Relaxed structures from a DFT study of N on O's site in amorphous In-Ga-Zn oxide (In:Ga:Zn = 1:4:1)

They can include metastable forms and reference structures, such as a clean host or a free molecule. Learned potentials proposed many of the starting structures, and made any amorphous part.

A periodic cell (Ga48In12NO101Zn12, charge +1), relaxed in r2SCAN:
174
Lattice="12.821 0 0 0 12.821 0 0 0 12.821" pbc="T T T"
O 8.351 12.754 0.021
O 6.104 4.876 0.088
O 11.915 11.446 0.247
Ga 4.467 1.211 0.312
O 10.907 1.543 0.307
O 0.289 7.689 0.428
In 3.654 11.184 0.368
O 10.522 8.946 0.511
O 6.269 1.841 0.596
In 4.55 6.23 0.574
O 2.824 7.314 0.593
O 8.82 3.741 0.677
O 1.33 4.786 0.694
Ga 12.71 1.459 0.776
O 10.665 6.195 0.821
Zn 7.754 7.258 0.83
O 1.683 10.289 0.892
Ga 6.972 3.532 0.95
O 7.787 9.201 1.154
O 3.459 2.667 1.327
Ga 7.445 0.559 1.448
Ga 11.622 7.705 1.549
Ga 1.601 8.546 1.54
O 3.766 0.047 1.617
O 5.941 7.398 1.725
O 0.767 0.162 1.763
Ga 9.591 5.069 1.777
Ga 9.431 9.676 1.8
Ga 0.185 11.123 1.756
O 4.639 10.142 1.936
Zn 10.101 2.211 2.034
Ga 6.185 9.206 2.103
O 0.055 2.787 2.15
Ga 0.371 4.633 2.282
O 12.537 9.272 2.369
Zn 2.449 1.125 2.487
O 8.319 1.761 2.533
O 8.298 6.174 2.494
O 4.281 5.34 2.624
O 9.42 11.268 2.702
O 6.568 12.41 2.706
O 6.42 3.753 2.776
O 12.426 6.305 2.78
Zn 4.335 3.405 2.917
O 10.54 3.995 2.902
Zn 6.252 5.787 2.993
O 11.019 0.988 3.227
O 1.997 7.867 3.238
O 10.168 8.52 3.167
Ga 4.032 10.646 3.601
O 2.13 10.86 3.597
O 12.217 11.424 3.601
Ga 12.502 1.893 3.736
O 1.478 4.538 3.735
O 6.88 9.806 3.749
Ga 7.794 11.433 3.696
Zn 5.361 0.625 3.912
Ga 7.562 2.713 3.902
In 2.859 6.122 3.864
O 3.774 1.879 4.026
Ga 11.565 9.618 4.029
Ga 10.483 12.343 4.24
O 1.266 1.05 4.33
In 8.724 7.223 4.296
Ga 0.938 12.055 4.435
Ga 12.238 6.798 4.541
O 4.149 9.044 4.544
O 6.541 6.693 4.658
Ga 10.365 4.272 4.755
O 10.49 6.203 4.806
O 4.597 11.918 4.76
In 1.98 9.157 4.917
O 8.72 12.44 4.905
O 6.59 1.679 5.021
O 8.575 3.778 4.951
O 12.017 3.088 5.071
O 12.669 8.511 5.058
In 6.074 8.805 5.474
O 10.643 10.494 5.469
Ga 2.833 1.457 5.649
Zn 0.894 4.196 5.57
O 11.58 0.238 5.741
O 8.204 8.53 5.774
O 2.62 5.843 5.884
O 1.37 11.366 6.085
O 0.001 5.998 6.194
Ga 6.101 5.856 6.287
O 5.01 4.373 6.382
Zn 5.668 2.531 6.52
O 2.233 3.08 6.501
Ga 11.416 1.982 6.602
Ga 4.528 11.977 6.649
N 2.411 12.414 6.565
O 10.429 4.354 6.655
In 8.122 0.489 6.763
O 9.609 1.949 6.771
O 2.365 8.444 6.809
O 4.295 1.19 6.878
O 7.725 5.393 6.92
O 6.433 12.176 6.949
Ga 8.694 3.617 7.014
O 5.35 7.369 6.997
In 9.736 9.118 7.006
O 5.032 10.006 7.003
Ga 11.212 11.704 7.02
Ga 3.353 4.575 7.189
Ga 11.255 5.835 7.297
Ga 1.429 6.902 7.259
Ga 4.037 8.511 7.58
O 7.244 2.479 7.675
O 9.973 7.09 7.776
O 9.597 12.128 7.843
O 12.524 2.661 7.857
O 11.359 10.076 8.008
Ga 1.385 12.427 8.168
O 12.373 12.678 8.223
O 2.384 5.746 8.341
Zn 1.596 2.592 8.388
Ga 8.56 6.01 8.436
O 0.263 7.831 8.441
O 8.308 9.771 8.408
In 6.348 10.863 8.583
O 4.411 11.848 8.812
Zn 4.301 0.993 8.887
O 3.502 3.602 8.949
O 11.983 5.307 8.857
Ga 0.042 9.567 8.917
O 1.458 10.747 8.945
O 8.794 4.233 8.96
O 2.26 0.903 9.242
O 3.741 8.682 9.356
Ga 7.293 3.077 9.477
Ga 9.196 11.317 9.518
Ga 11.996 3.632 9.553
O 7.644 6.937 9.703
Ga 11.561 0.489 9.772
O 7.544 12.113 9.753
O 5.651 1.882 9.926
Ga 8.023 8.712 9.948
O 10.96 2.175 10.004
Ga 2.193 4.902 10.006
Zn 12.497 6.779 9.978
O 0.983 3.493 10.058
In 3.214 10.692 10.057
O 6.134 4.429 10.155
O 6.365 9.45 10.198
Ga 4.562 3.358 10.499
O 10.369 12.225 10.622
O 1.312 6.301 10.844
Ga 4.912 8.519 10.797
O 9.326 9.747 10.758
O 12.47 9.849 10.793
O 0.12 0.215 10.947
O 8.036 2.227 10.95
O 10.954 7.415 10.914
Ga 1.876 0.979 11.109
Ga 6.784 5.805 11.203
In 6.876 0.469 11.28
O 10.927 4.482 11.284
Ga 10.886 9.148 11.537
O 3.527 1.984 11.601
O 3.38 4.574 11.56
O 5.41 7 11.595
O 2.225 11.922 11.6
In 9.842 2.791 11.692
O 3.935 9.731 11.747
Ga 0.362 11.343 11.689
Ga 10.19 6.042 11.837
O 8.354 6.295 12.123
O 5.146 12.542 12.177
O 1.146 2.093 12.447
Ga 1.418 6.408 12.616
Zn 10.248 12.458 12.58
Ga 2.442 3.392 12.756

A periodic cell (Ga48In12NO101Zn12, charge +1), relaxed in HSE06:
174
Lattice="12.821 0 0 0 12.821 0 0 0 12.821" pbc="T T T"
O 8.345 12.766 0.029
O 6.096 4.907 0.111
O 11.931 11.455 0.24
Ga 4.469 1.208 0.301
O 10.907 1.553 0.308
O 0.302 7.668 0.444
In 3.659 11.177 0.363
O 10.535 8.961 0.509
O 6.258 1.861 0.607
In 4.568 6.27 0.598
O 2.829 7.306 0.586
O 8.802 3.759 0.671
O 1.336 4.777 0.693
Ga 12.71 1.464 0.779
O 10.64 6.212 0.833
Zn 7.759 7.263 0.847
O 1.706 10.28 0.919
Ga 6.961 3.551 0.955
O 7.801 9.204 1.176
O 3.457 2.666 1.321
Ga 7.434 0.581 1.445
Ga 11.626 7.705 1.546
Ga 1.604 8.537 1.543
O 3.748 0.044 1.581
O 5.947 7.419 1.742
Ga 0.196 11.121 1.744
O 0.761 0.167 1.768
Ga 9.582 5.067 1.78
Ga 9.447 9.671 1.809
O 4.658 10.165 1.94
Zn 10.107 2.2 2.049
Ga 6.198 9.225 2.112
O 0.031 2.788 2.155
Ga 0.378 4.627 2.277
O 12.543 9.27 2.36
Zn 2.458 1.125 2.483
O 8.314 1.779 2.527
O 8.3 6.179 2.507
O 4.282 5.352 2.638
O 9.43 11.254 2.719
O 6.583 12.43 2.714
O 6.42 3.762 2.781
O 12.423 6.289 2.783
Zn 4.337 3.404 2.904
O 10.513 3.99 2.906
Zn 6.251 5.797 3.01
O 11.022 0.971 3.237
O 2.018 7.844 3.23
O 10.186 8.514 3.166
Ga 4.048 10.64 3.611
O 2.147 10.834 3.619
O 12.237 11.414 3.601
Ga 12.504 1.878 3.738
O 1.478 4.527 3.729
Ga 7.802 11.441 3.692
O 6.869 9.829 3.759
Zn 5.369 0.626 3.939
Ga 7.564 2.723 3.9
In 2.849 6.097 3.865
O 3.769 1.875 4.027
Ga 11.58 9.617 4.024
O 1.264 1.038 4.327
In 8.736 7.222 4.296
Ga 10.489 12.328 4.252
Ga 0.957 12.042 4.423
Ga 12.229 6.793 4.537
O 4.166 9.041 4.545
O 6.558 6.696 4.673
Ga 10.355 4.267 4.755
O 10.486 6.197 4.802
O 4.59 11.92 4.769
In 2.001 9.124 4.896
O 8.724 12.432 4.912
O 6.593 1.696 5.02
O 8.573 3.772 4.96
O 12.688 8.501 5.032
O 12.011 3.077 5.067
In 6.085 8.804 5.473
O 10.653 10.49 5.462
Zn 0.892 4.192 5.565
Ga 2.837 1.45 5.656
O 11.566 0.234 5.751
O 8.218 8.541 5.751
O 2.604 5.83 5.876
O 1.405 11.412 6.083
O 12.813 6.003 6.194
Ga 6.099 5.864 6.296
O 5.005 4.387 6.394
Zn 5.676 2.54 6.528
O 2.228 3.074 6.502
Ga 11.404 1.979 6.594
O 10.423 4.351 6.65
N 2.406 12.428 6.572
Ga 4.526 11.99 6.655
In 8.129 0.485 6.761
O 9.602 1.946 6.779
O 2.374 8.431 6.789
O 4.302 1.199 6.88
O 7.712 5.387 6.933
Ga 8.69 3.614 7.021
O 5.351 7.383 6.987
In 9.728 9.122 7.001
O 5.046 10.014 6.996
Ga 11.206 11.702 7.025
O 6.431 12.199 6.972
Ga 3.345 4.569 7.185
Ga 11.247 5.83 7.291
Ga 1.427 6.902 7.258
Ga 4.042 8.528 7.568
O 7.247 2.479 7.685
O 9.964 7.088 7.756
O 9.592 12.122 7.846
O 12.508 2.642 7.858
O 11.362 10.064 7.985
Ga 1.383 12.429 8.175
O 12.37 12.667 8.228
O 2.37 5.736 8.332
Zn 1.59 2.589 8.387
Ga 8.559 6.006 8.435
O 0.275 7.832 8.447
O 8.305 9.772 8.394
In 6.346 10.871 8.581
O 4.406 11.838 8.814
Zn 4.302 0.987 8.887
O 3.5 3.607 8.944
O 11.949 5.302 8.859
Ga 0.036 9.567 8.911
O 1.452 10.746 8.943
O 8.787 4.234 8.956
O 2.255 0.902 9.247
O 3.744 8.693 9.343
Ga 7.294 3.076 9.485
Ga 11.991 3.622 9.534
Ga 9.192 11.316 9.52
O 7.654 6.938 9.702
Ga 11.557 0.496 9.768
O 7.539 12.09 9.773
O 5.647 1.886 9.931
Ga 8.017 8.714 9.927
O 10.963 2.179 10.021
O 0.971 3.5 10.041
Ga 2.189 4.895 9.999
Zn 12.496 6.767 9.975
In 3.204 10.69 10.047
O 6.141 4.421 10.185
O 6.36 9.442 10.17
Ga 4.556 3.356 10.49
O 10.37 12.226 10.616
O 9.329 9.735 10.735
O 1.309 6.287 10.848
Ga 4.909 8.526 10.784
O 12.455 9.852 10.782
O 0.121 0.217 10.931
O 8.046 2.213 10.942
O 10.96 7.407 10.93
Ga 1.878 0.966 11.114
Ga 6.773 5.817 11.213
In 6.886 0.465 11.28
O 10.896 4.488 11.298
O 3.367 4.547 11.54
Ga 10.878 9.14 11.53
O 3.523 1.966 11.6
O 5.401 7.012 11.595
O 2.21 11.905 11.592
In 9.836 2.799 11.696
O 3.947 9.751 11.728
Ga 0.344 11.351 11.664
Ga 10.174 6.047 11.848
O 8.341 6.313 12.123
O 5.17 12.547 12.183
O 1.145 2.085 12.445
Ga 1.427 6.396 12.614
Zn 10.247 12.476 12.571
Ga 2.443 3.382 12.749

A periodic cell (Ga48In12NO101Zn12, net moment 1 μB), relaxed in r2SCAN:
174
Lattice="12.821 0 0 0 12.821 0 0 0 12.821" pbc="T T T"
O 6.032 4.929 0.096
O 10.894 1.577 0.244
Ga 4.457 1.285 0.33
O 11.888 11.43 0.263
O 6.274 1.867 0.538
O 0.268 7.77 0.509
O 10.442 8.974 0.488
In 3.642 11.201 0.463
O 8.787 3.783 0.579
O 1.383 4.839 0.619
Ga 12.698 1.557 0.712
In 4.537 6.318 0.706
O 10.633 6.216 0.829
Zn 7.696 7.338 0.845
O 2.781 7.383 0.786
Ga 6.937 3.571 0.925
O 7.673 9.299 1.131
O 1.703 10.358 1.212
O 3.486 2.8 1.258
Ga 7.423 0.546 1.375
Ga 11.535 7.736 1.542
O 3.792 0.124 1.667
O 0.72 0.236 1.696
Ga 9.534 5.065 1.751
O 5.931 7.462 1.807
Ga 1.487 8.593 1.769
Ga 9.331 9.723 1.759
Ga 0.119 11.22 1.825
Zn 10.067 2.21 1.965
O 0.025 2.865 2.103
O 4.514 10.119 2.077
Ga 6.132 9.278 2.198
Ga 0.557 4.665 2.269
O 8.288 6.23 2.449
O 12.419 9.254 2.433
O 8.319 1.693 2.476
Zn 2.352 0.991 2.561
O 6.546 12.351 2.595
O 6.622 3.852 2.725
O 9.405 11.281 2.721
O 4.256 5.501 2.801
O 12.471 6.23 2.778
O 10.396 3.949 2.885
Zn 3.534 3.664 3.033
Zn 6.273 5.731 3.024
O 10.04 8.514 3.102
O 11.01 1.02 3.174
O 1.809 8.009 3.534
O 1.753 4.42 3.623
O 12.171 11.438 3.608
Zn 5.186 0.563 3.674
Ga 12.491 1.932 3.676
Ga 7.758 11.512 3.706
Ga 7.542 2.665 3.833
O 6.952 9.827 3.802
Ga 3.865 10.424 3.799
O 3.629 1.875 3.958
Ga 11.346 9.644 4.004
O 2.062 10.895 4.074
In 3.354 6.791 4.173
Ga 10.451 12.403 4.202
In 8.722 7.182 4.274
O 1.168 1.022 4.351
Ga 12.198 6.723 4.507
O 4.324 8.711 4.472
Ga 10.341 4.193 4.74
O 6.561 6.661 4.685
O 4.704 11.779 4.694
O 6.408 1.654 4.795
O 10.457 6.11 4.765
Ga 0.692 12.114 4.826
O 8.7 12.57 4.868
O 12.037 3.121 5.029
O 8.599 3.568 5.018
O 12.249 8.435 5.136
In 1.357 9.304 5.234
Zn 1.077 4.279 5.423
In 6.191 8.799 5.529
O 10.502 10.518 5.459
Ga 2.858 1.495 5.621
O 11.625 0.248 5.684
O 8.258 8.432 5.812
O 2.664 5.796 5.892
O 0.045 5.973 6.153
Ga 6.154 5.844 6.325
O 0.444 11.003 6.286
Zn 5.771 2.522 6.381
O 5.075 4.361 6.38
O 2.259 3.087 6.461
N 2.558 12.578 6.511
Ga 11.484 1.978 6.572
Ga 4.623 12.036 6.552
O 10.455 4.308 6.66
O 2.412 8.363 6.729
O 4.403 1.208 6.815
In 8.238 0.412 6.85
O 9.706 1.887 6.929
O 7.783 5.361 6.913
O 5.037 10.008 6.948
O 6.509 12.135 6.91
Ga 8.739 3.547 7.036
O 5.362 7.355 7.024
In 9.762 9.079 7.03
Ga 11.38 11.565 6.956
Ga 3.427 4.49 7.202
Ga 11.289 5.797 7.259
Ga 1.504 6.81 7.271
O 7.271 2.418 7.638
Ga 4.056 8.536 7.575
O 12.599 2.627 7.836
O 10.016 7.035 7.808
O 9.7 12.009 7.797
Ga 1.377 12.298 7.977
O 11.333 9.982 8.096
O 12.387 12.669 8.201
Zn 1.668 2.538 8.378
O 2.493 5.694 8.384
O 0.352 7.793 8.437
O 8.263 9.721 8.377
Ga 8.583 5.97 8.451
In 6.345 10.86 8.578
Zn 4.274 1.046 8.808
O 3.591 3.376 8.804
O 12.076 5.293 8.81
O 4.454 11.871 8.815
Ga 0.074 9.529 8.932
O 1.493 10.709 8.933
O 8.786 4.189 8.97
O 2.235 0.793 9.2
O 3.751 8.752 9.348
Ga 7.272 3.037 9.459
Ga 12.053 3.597 9.458
Ga 9.236 11.284 9.478
Ga 11.572 0.491 9.721
O 7.619 6.914 9.682
O 7.588 12.125 9.69
O 5.667 1.852 9.911
Ga 7.996 8.691 9.931
O 11.004 2.192 9.988
O 1.024 3.513 10.02
Zn 12.441 6.78 9.964
Ga 2.112 4.993 10.054
In 3.226 10.786 10.088
O 6.127 4.414 10.159
O 6.358 9.463 10.223
Ga 4.544 3.335 10.431
O 10.396 12.213 10.589
O 9.313 9.742 10.717
Ga 4.882 8.565 10.823
O 12.48 9.846 10.809
O 8.059 2.168 10.893
O 1.277 6.404 10.892
O 10.938 7.435 10.928
O 0.092 0.243 10.958
Ga 1.868 0.961 11.071
In 6.847 0.44 11.241
O 10.877 4.555 11.243
Ga 6.705 5.819 11.232
O 3.366 4.567 11.42
Ga 10.867 9.176 11.526
O 3.52 1.972 11.564
In 9.826 2.847 11.623
O 5.333 7.032 11.633
Ga 0.303 11.381 11.684
O 2.176 11.909 11.673
Ga 10.123 6.08 11.85
O 3.906 9.776 11.782
O 8.288 6.381 12.123
O 5.118 12.558 12.222
O 1.139 2.142 12.373
Zn 10.24 12.497 12.533
Ga 2.456 3.418 12.67
Ga 1.421 6.532 12.671
O 8.333 12.71 12.784

A periodic cell (Ga48In12NO101Zn12, net moment 1 μB), relaxed in HSE06:
174
Lattice="12.821 0 0 0 12.821 0 0 0 12.821" pbc="T T T"
O 6.016 4.959 0.127
O 10.891 1.595 0.236
Ga 4.459 1.275 0.316
O 11.901 11.446 0.255
In 3.641 11.192 0.45
O 0.273 7.749 0.52
O 10.45 9.003 0.484
O 6.261 1.889 0.554
O 8.761 3.804 0.583
O 1.395 4.83 0.627
Ga 12.696 1.568 0.702
In 4.541 6.355 0.727
O 2.778 7.379 0.775
Ga 6.92 3.59 0.941
O 10.594 6.253 0.856
Zn 7.69 7.346 0.87
O 7.679 9.308 1.152
O 1.703 10.356 1.218
O 3.478 2.79 1.255
Ga 7.412 0.574 1.377
Ga 11.533 7.75 1.535
O 3.755 0.111 1.611
O 0.704 0.254 1.704
Ga 9.516 5.069 1.758
O 5.925 7.486 1.822
Ga 1.48 8.592 1.769
Ga 9.337 9.725 1.766
Ga 0.126 11.233 1.811
Zn 10.071 2.211 1.973
O 12.816 2.868 2.095
O 4.521 10.139 2.08
Ga 6.134 9.297 2.207
Ga 0.56 4.654 2.27
O 12.419 9.245 2.426
O 8.314 1.714 2.478
O 8.28 6.236 2.47
Zn 2.362 0.989 2.552
O 6.554 12.381 2.61
O 6.614 3.864 2.74
O 9.407 11.276 2.73
O 4.247 5.527 2.818
O 12.484 6.213 2.789
O 10.376 3.956 2.886
Zn 3.534 3.669 3.023
Zn 6.266 5.744 3.042
O 10.044 8.518 3.102
O 11.009 1.008 3.176
O 1.83 8.023 3.529
O 1.745 4.369 3.618
O 12.177 11.426 3.595
Zn 5.217 0.577 3.728
Ga 12.494 1.918 3.664
Ga 7.762 11.518 3.7
Ga 7.548 2.685 3.838
O 6.934 9.851 3.811
Ga 3.874 10.432 3.803
O 3.633 1.858 3.956
Ga 11.356 9.637 3.999
O 2.074 10.892 4.092
In 3.362 6.816 4.186
Ga 10.451 12.391 4.198
In 8.734 7.183 4.279
O 1.164 1.011 4.356
Ga 12.197 6.719 4.506
O 4.333 8.72 4.478
Ga 10.341 4.191 4.739
O 6.577 6.668 4.701
O 4.7 11.785 4.709
O 6.427 1.681 4.817
O 10.459 6.11 4.766
Ga 0.684 12.105 4.812
O 8.704 12.554 4.874
O 12.023 3.104 5.015
O 8.605 3.573 5.026
O 12.274 8.433 5.116
In 1.364 9.307 5.233
Zn 1.089 4.279 5.421
In 6.199 8.798 5.528
O 10.514 10.507 5.455
Ga 2.871 1.489 5.62
O 11.619 0.231 5.677
O 8.267 8.45 5.789
O 2.66 5.805 5.881
O 0.041 5.973 6.157
Ga 6.159 5.852 6.334
O 0.453 11.01 6.279
Zn 5.776 2.532 6.41
O 5.077 4.378 6.391
Ga 11.478 1.962 6.541
O 2.275 3.086 6.454
N 2.57 12.581 6.528
Ga 4.636 12.04 6.562
O 10.457 4.305 6.655
O 2.409 8.364 6.727
In 8.249 0.406 6.843
O 4.407 1.209 6.821
O 9.708 1.881 6.922
O 7.777 5.357 6.929
O 5.056 10.01 6.946
O 6.514 12.154 6.94
Ga 8.745 3.544 7.041
O 5.36 7.364 7.014
In 9.75 9.084 7.029
Ga 11.381 11.553 6.95
Ga 3.427 4.497 7.196
Ga 11.281 5.796 7.254
Ga 1.5 6.814 7.272
Ga 4.06 8.547 7.564
O 7.286 2.416 7.652
O 12.613 2.59 7.797
O 10.008 7.033 7.789
O 9.695 11.995 7.794
Ga 1.365 12.281 7.972
O 11.338 9.964 8.072
O 12.379 12.654 8.202
Zn 1.699 2.52 8.361
O 2.48 5.685 8.373
O 8.255 9.717 8.365
Ga 8.587 5.964 8.456
O 0.351 7.777 8.455
In 6.347 10.862 8.583
Zn 4.287 1.023 8.815
O 3.602 3.39 8.8
O 12.032 5.271 8.814
O 4.454 11.85 8.82
Ga 0.064 9.514 8.93
O 1.483 10.694 8.928
O 8.786 4.187 8.967
O 2.236 0.778 9.195
O 3.755 8.755 9.337
Ga 12.08 3.556 9.382
Ga 7.282 3.035 9.468
Ga 9.233 11.286 9.478
Ga 11.57 0.494 9.716
O 7.633 6.911 9.686
O 7.584 12.1 9.713
O 5.673 1.851 9.915
Ga 7.992 8.688 9.915
O 11.02 2.202 9.987
O 1.03 3.502 9.977
Ga 2.116 4.976 10.043
Zn 12.429 6.743 9.978
In 3.212 10.773 10.073
O 6.14 4.4 10.196
O 6.355 9.45 10.204
Ga 4.546 3.326 10.423
O 10.392 12.222 10.582
O 9.318 9.734 10.69
Ga 4.88 8.567 10.812
O 12.466 9.85 10.799
O 0.095 0.24 10.943
O 8.079 2.155 10.887
O 1.27 6.366 10.899
O 10.935 7.431 10.945
Ga 1.871 0.949 11.065
In 6.864 0.437 11.244
O 10.835 4.58 11.292
Ga 6.688 5.825 11.252
O 3.358 4.537 11.404
Ga 10.86 9.172 11.517
O 3.52 1.952 11.56
In 9.828 2.867 11.615
O 5.315 7.038 11.633
Ga 0.294 11.382 11.666
O 2.167 11.893 11.653
O 3.914 9.792 11.763
Ga 10.092 6.101 11.876
O 8.262 6.41 12.133
O 5.153 12.561 12.226
O 1.139 2.138 12.36
Zn 10.239 12.521 12.524
Ga 2.459 3.407 12.668
Ga 1.422 6.515 12.673
O 8.328 12.724 12.799

A periodic cell (Ga48In12NO101Zn12, charge -1), relaxed in r2SCAN:
174
Lattice="12.821 0 0 0 12.821 0 0 0 12.821" pbc="T T T"
O 6.066 4.933 0.109
O 10.886 1.562 0.232
O 11.851 11.389 0.249
Ga 4.444 1.263 0.36
O 6.26 1.86 0.541
O 0.263 7.731 0.451
O 10.431 8.936 0.46
In 3.601 11.183 0.471
O 8.789 3.776 0.569
O 1.382 4.819 0.643
Ga 12.688 1.554 0.716
In 4.521 6.277 0.683
O 10.642 6.185 0.815
Zn 7.683 7.301 0.833
O 2.78 7.367 0.779
Ga 6.946 3.554 0.938
O 7.643 9.26 1.091
O 1.644 10.343 1.185
O 3.461 2.763 1.312
Ga 7.412 0.538 1.387
Ga 11.543 7.703 1.504
O 0.722 0.203 1.618
O 3.747 0.102 1.669
Ga 9.536 5.052 1.747
Ga 9.304 9.705 1.711
O 5.912 7.428 1.799
Ga 1.445 8.575 1.75
Ga 0.073 11.241 1.845
Zn 10.068 2.2 1.956
O 0.006 2.832 2.121
O 4.522 10.12 2.071
Ga 6.121 9.241 2.187
Ga 0.561 4.615 2.291
O 8.28 6.212 2.434
O 12.429 9.126 2.438
O 8.306 1.714 2.459
Zn 2.341 0.963 2.601
O 9.331 11.294 2.599
O 6.517 12.39 2.633
O 6.608 3.83 2.738
O 4.247 5.474 2.795
O 12.472 6.175 2.768
O 10.378 3.93 2.883
Zn 6.261 5.714 3.018
O 11.001 1.003 3.138
Zn 3.538 3.635 3.085
O 9.984 8.533 3.088
O 1.817 7.974 3.509
O 12.047 11.351 3.536
O 1.751 4.371 3.649
Ga 12.484 1.859 3.7
Ga 7.774 11.499 3.664
Zn 5.228 0.588 3.783
Ga 7.564 2.669 3.845
O 6.944 9.822 3.783
Ga 3.905 10.411 3.808
Ga 11.311 9.636 3.985
O 2.095 10.823 4.022
O 3.694 1.894 4.067
In 3.376 6.793 4.159
Ga 10.514 12.384 4.188
O 1.181 0.98 4.252
In 8.709 7.188 4.257
O 4.369 8.693 4.442
Ga 12.169 6.688 4.48
Ga 10.347 4.177 4.74
O 10.43 6.089 4.726
O 6.559 6.646 4.676
O 4.673 11.792 4.738
O 8.735 12.546 4.819
O 6.502 1.646 4.88
O 12.034 3.098 5.029
O 8.596 3.596 5.027
O 12.172 8.385 5.119
Ga 1.192 12.128 5.096
In 1.269 9.257 5.159
Zn 1.063 4.258 5.441
In 6.197 8.816 5.536
O 10.442 10.481 5.463
O 11.577 0.277 5.692
Ga 2.977 1.561 5.774
O 8.236 8.399 5.828
O 2.666 5.824 5.874
O 0.04 5.97 6.145
O 0.328 10.888 6.178
Ga 6.167 5.869 6.332
Zn 5.821 2.583 6.421
O 5.078 4.397 6.42
N 2.456 12.652 6.446
O 2.286 3.152 6.539
Ga 11.473 1.962 6.588
Ga 4.566 12.087 6.599
O 10.459 4.331 6.661
O 2.4 8.396 6.676
In 8.239 0.417 6.778
O 4.497 1.284 6.917
O 9.687 1.911 6.93
O 7.783 5.37 6.94
O 5.026 10.015 6.946
Ga 11.399 11.564 6.894
O 6.497 12.149 6.904
O 5.353 7.368 7.023
In 9.763 9.091 7.011
Ga 8.752 3.571 7.056
Ga 3.429 4.583 7.225
Ga 1.489 6.856 7.24
Ga 11.298 5.811 7.27
Ga 4.031 8.549 7.553
O 7.294 2.46 7.684
O 12.579 2.655 7.845
O 10.023 7.055 7.798
O 9.7 12.039 7.772
Ga 1.426 12.403 8.006
O 11.301 10.022 8.116
O 12.409 12.675 8.183
Zn 1.64 2.581 8.401
O 2.486 5.789 8.373
O 0.352 7.843 8.416
O 8.26 9.735 8.363
Ga 8.601 5.996 8.461
In 6.347 10.868 8.556
O 12.075 5.323 8.824
O 4.43 11.867 8.793
Zn 4.301 1.032 8.866
O 3.538 3.574 8.939
Ga 0.073 9.59 8.889
O 1.507 10.759 8.891
O 8.816 4.226 9.004
O 2.265 0.859 9.235
O 3.743 8.751 9.336
Ga 9.245 11.301 9.443
Ga 7.298 3.062 9.48
Ga 12.04 3.634 9.5
Ga 11.579 0.486 9.704
O 7.622 6.939 9.68
O 7.578 12.108 9.708
O 5.657 1.876 9.947
Ga 7.997 8.718 9.925
O 11.014 2.188 9.986
O 1.017 3.542 10.035
Ga 2.21 4.953 10.026
Zn 12.528 6.807 9.962
In 3.211 10.768 10.083
O 6.15 4.425 10.182
O 6.347 9.47 10.208
Ga 4.57 3.355 10.502
O 10.387 12.229 10.576
O 9.332 9.746 10.698
Ga 4.88 8.56 10.812
O 12.499 9.857 10.787
O 0.097 0.232 10.95
O 8.06 2.165 10.902
O 1.349 6.369 10.875
O 10.984 7.424 10.913
Ga 1.862 0.969 11.101
O 10.908 4.53 11.239
Ga 6.734 5.834 11.233
In 6.843 0.434 11.253
O 3.403 4.582 11.517
Ga 10.888 9.169 11.504
O 3.518 1.977 11.604
In 9.836 2.828 11.623
O 5.348 7.033 11.628
Ga 0.301 11.378 11.706
O 2.178 11.907 11.667
Ga 10.159 6.071 11.827
O 3.899 9.768 11.776
O 8.322 6.371 12.107
O 5.107 12.549 12.23
O 1.119 2.16 12.371
Zn 10.225 12.475 12.531
Ga 2.456 3.406 12.713
Ga 1.438 6.493 12.658
O 8.317 12.713 12.786
